Relaxed structures from a DFT study of Te on Si's site at the 90° Shockley partial in Si (Fd-3m)

They can include metastable forms and reference structures, such as a clean host or a free molecule. Learned potentials proposed many of the starting structures, and made any amorphous part.

The defect in the dipole's cell (Si575Te, charge -2), relaxed in r2SCAN:
576
Lattice="18.8602 -18.9094 0.0129 21.0645 18.9094 -0.0214 0 0 15.3992" pbc="T T T"
Si 19.644 -16.148 0.023
Si 21.831 -15.345 0.023
Si 15.064 -13.003 0.015
Si 21.736 -12.988 0.016
Si 17.284 -12.208 0.018
Si 23.92 -12.157 0.015
Si 10.542 -9.875 0.015
Si 17.248 -9.846 0.014
Si 23.889 -9.815 0.011
Si 19.472 -9.059 0.014
Si 19.495 -6.702 0.014
Si 26.112 -6.691 0.006
Si 8.261 -5.882 0.01
Si 15.055 -5.906 0.008
Si 21.718 -5.908 0.013
Si 28.33 -5.942 0.024
Si 21.806 -3.555 0.016
Si 8.188 -3.508 0
Si 15.157 -3.542 0.008
Si 3.682 -2.755 0.022
Si 17.423 -2.765 0.008
Si 24.03 -2.758 0.022
Si 17.733 -0.419 0.016
Si 24.259 -0.411 0.006
Si 1.107 0.401 0.044
Si 19.959 0.4 0.003
Si 20.266 2.746 0.011
Si 26.983 2.745 -0.004
Si 34.012 2.698 0.013
Si 7.343 2.794 0.004
Si 13.752 2.889 0.018
Si 29.327 3.403 0.015
Si 36.22 3.544 0.005
Si 15.964 3.596 0.008
Si 22.507 3.555 0.013
Si 29.356 5.81 0.007
Si 16.023 5.932 0.008
Si 22.624 5.911 0.007
Si 31.599 6.633 -0.005
Si 18.233 6.709 0.004
Si 24.863 6.691 0.01
Si 18.25 9.056 0.003
Si 24.897 9.055 0.004
Si 13.851 9.825 0.016
Si 27.132 9.832 0.01
Si 20.458 9.851 -0.001
Si 13.827 12.159 0.04
Si 20.422 12.207 -0.005
Si 27.106 12.207 0
Si 16.02 12.948 -0.016
Si 22.631 12.998 -0.004
Si 22.537 15.355 -0.006
Si 18.107 16.135 -0.01
Si 28.39 -3.597 0.068
Si 30.602 -2.864 0.115
Si 3.365 -0.394 0.09
Si 7.633 0.43 0.074
Si 26.461 0.435 0.08
Si 13.352 0.606 0.265
Si 31.107 -0.612 0.571
Si 11.139 0.616 1.259
Si 33.307 -0.599 1.646
Si 11.718 -3.431 1.808
Si 10.583 2.869 1.761
Si 16.321 -16.149 1.943
Si 18.522 -15.347 1.947
Si 18.417 -12.992 1.941
Si 25.023 -12.956 1.925
Si 13.886 -12.263 1.937
Si 20.624 -12.199 1.939
Si 13.882 -9.872 1.93
Si 20.585 -9.845 1.936
Si 27.18 -9.814 1.908
Si 16.118 -9.071 1.941
Si 29.401 -9.096 1.925
Si 9.428 -9.044 1.941
Si 22.792 -9.042 1.937
Si 29.395 -6.776 1.937
Si 16.15 -6.698 1.944
Si 22.811 -6.692 1.937
Si 9.433 -6.641 1.93
Si 18.391 -5.916 1.941
Si 25.025 -5.908 1.931
Si 11.681 -5.83 1.87
Si 18.493 -3.556 1.946
Si 25.103 -3.556 1.939
Si 33.738 -2.886 1.918
Si 20.732 -2.754 1.942
Si 14.049 -2.708 1.912
Si 20.98 -0.402 1.947
Si 27.554 -0.422 1.935
Si 23.213 0.418 1.932
Si 37.729 0.403 1.926
Si 16.978 2.745 1.938
Si 4.079 2.762 1.938
Si 23.603 2.754 1.934
Si 32.725 3.378 1.925
Si 19.2 3.545 1.938
Si 25.885 3.529 1.945
Si 6.23 3.611 1.909
Si 12.72 3.728 1.923
Si 32.711 5.793 1.918
Si 19.305 5.9 1.931
Si 25.983 5.895 1.933
Si 12.739 6.037 1.929
Si 28.249 6.628 1.949
Si 14.957 6.733 1.932
Si 21.526 6.703 1.931
Si 8.341 6.772 1.863
Si 28.268 9.026 1.931
Si 14.956 9.062 1.937
Si 21.559 9.062 1.927
Si 17.155 9.849 1.927
Si 23.783 9.852 1.927
Si 17.116 12.192 1.923
Si 23.757 12.216 1.924
Si 19.309 12.99 1.922
Si 25.981 13.011 1.926
Si 19.211 15.339 1.915
Si 21.398 16.144 1.918
Si 21.097 18.504 1.934
Si 31.591 -6.015 2.003
Si 4.836 -3.532 1.95
Si 27.316 -2.779 1.964
Si 7.061 -2.704 1.959
Si 14.532 -0.382 2.01
Si 4.489 0.416 2.01
Si 16.747 0.393 1.965
Si 30.371 2.638 2.009
Si 31.567 -3.691 2.056
Si 6.8 -0.337 2.113
Si 29.776 0.331 2.244
Si 11.241 -0.344 3.466
Si 34.254 0.33 3.667
Si 9.473 3.686 3.697
Si 26.079 -9.065 3.841
Si 12.768 -9.038 3.847
Si 12.785 -6.641 3.826
Si 10.66 -2.651 3.756
Si 24.26 -0.4 3.847
Si 36.567 -0.416 3.782
Si 26.475 0.385 3.827
Si 33.978 2.695 3.825
Si 13.694 2.779 3.83
Si 36.202 3.525 3.836
Si 9.451 6.011 3.765
Si 24.911 9.072 3.849
Si 27.151 9.862 3.849
Si 20.413 12.197 3.848
Si 27.149 12.253 3.845
Si 22.62 12.989 3.847
Si 22.519 15.345 3.844
Si 18.102 16.146 3.835
Si 19.645 -16.148 3.873
Si 21.831 -15.343 3.873
Si 15.055 -13.019 3.858
Si 21.729 -12.992 3.865
Si 17.278 -12.221 3.863
Si 23.921 -12.192 3.86
Si 10.543 -9.876 3.862
Si 17.249 -9.857 3.861
Si 23.879 -9.849 3.858
Si 19.472 -9.066 3.861
Si 19.5 -6.707 3.86
Si 26.075 -6.737 3.853
Si 28.291 -6.035 3.851
Si 15.041 -5.879 3.867
Si 21.721 -5.906 3.86
Si 8.323 -5.805 3.864
Si 28.308 -3.727 3.862
Si 21.817 -3.552 3.859
Si 34.806 -3.604 3.873
Si 15.115 -3.505 3.875
Si 8.314 -3.39 3.856
Si 3.656 -2.765 3.866
Si 17.4 -2.752 3.873
Si 24.038 -2.752 3.858
Si 3.337 -0.404 3.878
Si 17.7 -0.405 3.937
Si 1.103 0.403 3.86
Si 13.438 0.42 3.904
Si 19.951 0.399 3.9
Si 20.271 2.746 3.863
Si 26.977 2.709 3.883
Si 7.3 2.895 3.86
Si 15.914 3.543 3.858
Si 22.513 3.554 3.859
Si 29.353 5.823 3.903
Si 16.003 5.894 3.854
Si 22.63 5.914 3.854
Si 31.603 6.631 3.852
Si 18.215 6.688 3.854
Si 24.871 6.702 3.853
Si 11.645 6.772 3.852
Si 18.239 9.04 3.85
Si 11.637 9.092 3.857
Si 13.858 9.811 3.869
Si 20.448 9.841 3.852
Si 13.839 12.133 3.892
Si 16.015 12.961 3.855
Si 30.45 -2.875 3.985
Si 29.313 3.426 3.957
Si 7.714 0.605 4.127
Si 29.883 -0.621 4.453
Si 9.916 0.609 5.128
Si 27.693 -0.605 5.544
Si 10.452 2.854 5.63
Si 11.709 -3.44 5.741
Si 33.429 -0.421 5.709
Si 37.668 0.387 5.726
Si 8.354 6.752 5.716
Si 16.289 -16.162 5.79
Si 18.499 -15.363 5.794
Si 18.404 -13.004 5.792
Si 25.021 -12.942 5.798
Si 13.93 -12.216 5.784
Si 20.613 -12.21 5.791
Si 20.575 -9.855 5.789
Si 13.903 -9.841 5.772
Si 27.187 -9.824 5.761
Si 16.136 -9.057 5.784
Si 22.782 -9.057 5.782
Si 29.394 -9.062 5.791
Si 9.428 -9.048 5.788
Si 16.166 -6.692 5.782
Si 22.798 -6.71 5.785
Si 29.386 -6.739 5.797
Si 9.433 -6.649 5.786
Si 31.596 -6.007 5.82
Si 18.405 -5.914 5.786
Si 25.008 -5.934 5.778
Si 11.676 -5.837 5.765
Si 4.821 -3.55 5.781
Si 18.512 -3.557 5.786
Si 25.065 -3.597 5.782
Si 27.277 -2.887 5.768
Si 20.753 -2.752 5.787
Si 33.692 -2.788 5.776
Si 7.031 -2.708 5.772
Si 14.012 -2.702 5.824
Si 21.044 -0.406 5.802
Si 4.329 0.41 5.824
Si 23.27 0.414 5.79
Si 16.963 2.742 5.79
Si 4.081 2.774 5.785
Si 23.599 2.758 5.785
Si 19.194 3.54 5.785
Si 25.865 3.542 5.784
Si 32.85 3.496 5.785
Si 6.237 3.632 5.803
Si 12.666 3.582 5.757
Si 12.706 5.929 5.764
Si 19.302 5.899 5.781
Si 25.974 5.904 5.781
Si 32.776 5.871 5.773
Si 14.925 6.681 5.777
Si 21.526 6.696 5.78
Si 28.227 6.674 5.797
Si 14.944 9.016 5.783
Si 21.557 9.054 5.776
Si 28.258 9.054 5.781
Si 17.145 9.822 5.775
Si 23.782 9.843 5.775
Si 17.115 12.168 5.772
Si 23.751 12.206 5.77
Si 19.303 12.992 5.77
Si 25.974 12.995 5.769
Si 19.208 15.35 5.767
Si 21.398 16.149 5.768
Si 21.087 18.511 5.752
Si 31.566 -3.684 5.857
Si 6.535 -0.373 5.884
Si 16.582 0.402 5.86
Si 30.621 2.677 5.857
Si 14.264 -0.341 5.954
Si 31.226 0.365 6.057
Si 9.819 -0.371 7.314
Si 10.411 -2.681 7.599
Si 24.43 -0.4 7.65
Si 26.743 0.348 7.554
Si 9.468 3.678 7.589
Si 9.441 6.002 7.643
Si 19.639 -16.15 7.719
Si 21.827 -15.348 7.721
Si 15.06 -13.01 7.716
Si 21.733 -12.991 7.715
Si 17.281 -12.211 7.718
Si 23.918 -12.159 7.714
Si 10.545 -9.869 7.716
Si 17.249 -9.846 7.715
Si 23.888 -9.817 7.71
Si 12.777 -9.058 7.699
Si 19.474 -9.057 7.714
Si 26.094 -9.035 7.687
Si 12.807 -6.675 7.677
Si 19.503 -6.698 7.715
Si 26.109 -6.695 7.701
Si 8.261 -5.883 7.71
Si 15.058 -5.903 7.709
Si 21.727 -5.9 7.713
Si 28.322 -5.933 7.719
Si 28.367 -3.59 7.719
Si 34.792 -3.608 7.691
Si 8.188 -3.509 7.7
Si 15.16 -3.54 7.71
Si 21.829 -3.543 7.715
Si 3.68 -2.756 7.719
Si 17.428 -2.762 7.712
Si 24.059 -2.741 7.704
Si 17.742 -0.415 7.723
Si 36.677 -0.408 7.687
Si 34.437 0.326 7.682
Si 1.092 0.397 7.726
Si 19.975 0.398 7.711
Si 20.269 2.746 7.712
Si 27.019 2.706 7.664
Si 34.002 2.678 7.712
Si 7.342 2.793 7.704
Si 13.751 2.89 7.72
Si 29.324 3.448 7.714
Si 36.208 3.533 7.705
Si 15.962 3.598 7.711
Si 22.513 3.55 7.711
Si 29.358 5.838 7.705
Si 16.022 5.933 7.709
Si 22.625 5.908 7.707
Si 31.606 6.641 7.697
Si 11.645 6.744 7.684
Si 18.231 6.711 7.705
Si 24.865 6.689 7.708
Si 11.638 9.069 7.691
Si 18.249 9.058 7.703
Si 24.896 9.054 7.704
Si 13.857 9.799 7.703
Si 27.131 9.833 7.711
Si 20.456 9.854 7.699
Si 13.837 12.122 7.714
Si 20.419 12.209 7.696
Si 27.105 12.207 7.7
Si 16.014 12.958 7.687
Si 22.629 12.999 7.696
Si 22.535 15.357 7.693
Si 18.096 16.141 7.69
Si 30.583 -2.874 7.814
Si 3.355 -0.396 7.778
Si 7.635 0.43 7.773
Si 13.348 0.607 7.968
Si 31.08 -0.603 8.198
Si 11.137 0.617 8.961
Si 11.718 -3.431 9.508
Si 33.186 -0.59 9.51
Si 10.582 2.869 9.462
Si 16.32 -16.151 9.641
Si 18.52 -15.347 9.645
Si 18.418 -12.991 9.64
Si 25.02 -12.956 9.625
Si 13.889 -12.263 9.639
Si 20.625 -12.197 9.639
Si 13.885 -9.872 9.631
Si 20.588 -9.842 9.636
Si 27.176 -9.815 9.609
Si 16.121 -9.07 9.641
Si 29.391 -9.089 9.63
Si 9.429 -9.043 9.642
Si 22.796 -9.036 9.637
Si 29.385 -6.768 9.634
Si 16.155 -6.696 9.644
Si 22.82 -6.686 9.636
Si 9.434 -6.641 9.631
Si 18.397 -5.912 9.641
Si 25.035 -5.898 9.628
Si 11.681 -5.829 9.571
Si 18.504 -3.552 9.646
Si 4.835 -3.532 9.649
Si 25.121 -3.545 9.627
Si 33.715 -2.873 9.632
Si 20.748 -2.751 9.637
Si 27.338 -2.769 9.644
Si 14.05 -2.708 9.612
Si 21.047 -0.403 9.631
Si 27.614 -0.42 9.585
Si 23.317 0.403 9.584
Si 37.728 0.402 9.607
Si 16.977 2.748 9.639
Si 23.623 2.748 9.626
Si 4.076 2.762 9.636
Si 32.73 3.378 9.625
Si 19.201 3.546 9.637
Si 25.905 3.51 9.609
Si 6.227 3.61 9.608
Si 12.718 3.728 9.624
Si 32.715 5.792 9.62
Si 19.305 5.901 9.631
Si 25.993 5.883 9.622
Si 12.738 6.037 9.631
Si 14.956 6.734 9.633
Si 21.527 6.702 9.63
Si 8.338 6.771 9.565
Si 28.267 9.03 9.634
Si 14.956 9.061 9.638
Si 21.558 9.061 9.626
Si 17.153 9.851 9.627
Si 23.783 9.852 9.626
Si 17.113 12.196 9.621
Si 23.756 12.216 9.624
Si 19.306 12.994 9.621
Si 25.98 13.011 9.626
Si 19.206 15.345 9.614
Si 21.394 16.146 9.615
Si 21.093 18.506 9.619
Si 31.601 -6.082 9.667
Si 31.59 -3.785 9.702
Si 7.059 -2.705 9.658
Si 14.532 -0.381 9.71
Si 4.482 0.415 9.702
Si 16.745 0.395 9.665
Si 30.381 2.658 9.679
Si 28.253 6.635 9.651
Si 6.796 -0.337 9.809
Si 29.802 0.358 9.853
Si 11.239 -0.345 11.166
Si 34.344 0.332 11.39
Si 26.474 0.448 11.426
Si 9.471 3.687 11.397
Si 12.769 -9.038 11.547
Si 26.09 -9.042 11.542
Si 12.786 -6.641 11.525
Si 28.382 -3.635 11.546
Si 24.05 -2.754 11.548
Si 10.659 -2.651 11.455
Si 36.635 -0.393 11.507
Si 1.106 0.406 11.549
Si 33.982 2.688 11.528
Si 13.694 2.779 11.529
Si 22.521 3.55 11.548
Si 36.202 3.521 11.537
Si 22.634 5.91 11.55
Si 9.45 6.013 11.466
Si 24.877 6.693 11.545
Si 18.239 9.04 11.548
Si 24.913 9.066 11.545
Si 20.412 12.198 11.546
Si 27.148 12.253 11.546
Si 22.619 12.99 11.546
Si 22.518 15.346 11.541
Si 18.107 16.158 11.537
Si 19.647 -16.144 11.571
Si 21.833 -15.338 11.572
Si 15.059 -13.022 11.559
Si 21.734 -12.986 11.564
Si 17.281 -12.219 11.563
Si 23.926 -12.182 11.56
Si 10.544 -9.877 11.562
Si 17.251 -9.856 11.561
Si 23.89 -9.834 11.558
Si 19.475 -9.064 11.56
Si 19.504 -6.706 11.561
Si 26.102 -6.704 11.552
Si 28.317 -5.969 11.558
Si 15.041 -5.879 11.566
Si 21.726 -5.903 11.559
Si 8.322 -5.805 11.564
Si 21.824 -3.551 11.56
Si 34.808 -3.597 11.569
Si 15.118 -3.504 11.573
Si 8.312 -3.39 11.555
Si 30.575 -2.883 11.606
Si 3.656 -2.764 11.565
Si 17.403 -2.751 11.569
Si 31.047 -0.617 11.553
Si 3.338 -0.402 11.572
Si 17.716 -0.405 11.624
Si 24.283 -0.406 11.559
Si 13.436 0.42 11.602
Si 19.974 0.396 11.576
Si 20.278 2.745 11.559
Si 26.992 2.752 11.578
Si 7.298 2.896 11.559
Si 29.334 3.421 11.646
Si 15.913 3.547 11.559
Si 29.36 5.821 11.602
Si 16.001 5.9 11.557
Si 31.607 6.631 11.553
Si 18.215 6.688 11.553
Si 11.644 6.776 11.552
Si 11.637 9.097 11.556
Si 13.86 9.814 11.572
Si 20.447 9.842 11.551
Si 27.152 9.861 11.552
Si 13.842 12.135 11.59
Si 16.018 12.968 11.555
Si 7.709 0.605 11.825
Si 9.913 0.608 12.827
Si 10.451 2.854 13.329
Si 11.709 -3.44 13.44
Si 33.472 -0.4 13.418
Si 37.739 0.4 13.433
Si 8.356 6.757 13.415
Si 16.302 -16.156 13.49
Si 18.508 -15.356 13.496
Si 18.411 -12.998 13.491
Si 25.022 -12.938 13.497
Si 13.927 -12.223 13.482
Si 20.62 -12.204 13.491
Si 13.901 -9.847 13.471
Si 20.581 -9.848 13.488
Si 27.19 -9.817 13.459
Si 16.134 -9.061 13.483
Si 29.396 -9.052 13.488
Si 9.427 -9.05 13.488
Si 22.789 -9.049 13.482
Si 9.432 -6.65 13.485
Si 16.163 -6.695 13.48
Si 22.805 -6.7 13.486
Si 29.397 -6.725 13.494
Si 31.606 -5.994 13.524
Si 18.402 -5.916 13.483
Si 25.022 -5.921 13.48
Si 11.675 -5.837 13.463
Si 31.589 -3.672 13.547
Si 18.508 -3.561 13.482
Si 25.057 -3.574 13.489
Si 4.82 -3.549 13.48
Si 27.305 -2.965 13.499
Si 20.749 -2.754 13.483
Si 33.713 -2.775 13.476
Si 7.03 -2.707 13.472
Si 14.012 -2.702 13.521
Si 21.032 -0.408 13.492
Te 27.829 -0.43 13.465
Si 4.324 0.411 13.524
Si 16.587 0.401 13.548
Si 23.247 0.425 13.478
Si 30.621 2.627 13.543
Si 16.966 2.741 13.486
Si 4.081 2.776 13.485
Si 23.593 2.765 13.485
Si 19.197 3.539 13.48
Si 25.856 3.549 13.484
Si 32.841 3.48 13.48
Si 6.237 3.635 13.502
Si 12.666 3.582 13.456
Si 12.707 5.928 13.462
Si 19.304 5.897 13.477
Si 25.975 5.908 13.481
Si 32.771 5.859 13.474
Si 14.923 6.69 13.483
Si 21.529 6.694 13.475
Si 28.231 6.663 13.499
Si 14.94 9.029 13.493
Si 28.26 9.047 13.482
Si 21.559 9.053 13.473
Si 17.146 9.819 13.474
Si 23.783 9.84 13.472
Si 17.118 12.163 13.466
Si 23.751 12.204 13.467
Si 19.305 12.991 13.47
Si 25.973 12.996 13.469
Si 19.213 15.348 13.461
Si 21.403 16.149 13.469
Si 21.131 18.516 13.463
Si 6.532 -0.372 13.584
Si 14.268 -0.342 13.648
Si 31.222 0.302 13.724
Si 9.818 -0.371 15.013
Si 10.411 -2.681 15.298
Si 34.541 0.373 15.327
Si 9.469 3.679 15.288
Si 9.443 6.004 15.341
Si 12.774 -9.062 15.397
Si 26.097 -9.032 15.386
Si 12.805 -6.678 15.375
Si 34.806 -3.625 15.378
Si 36.746 -0.409 15.379
Si 11.648 6.745 15.38
Si 11.642 9.07 15.385
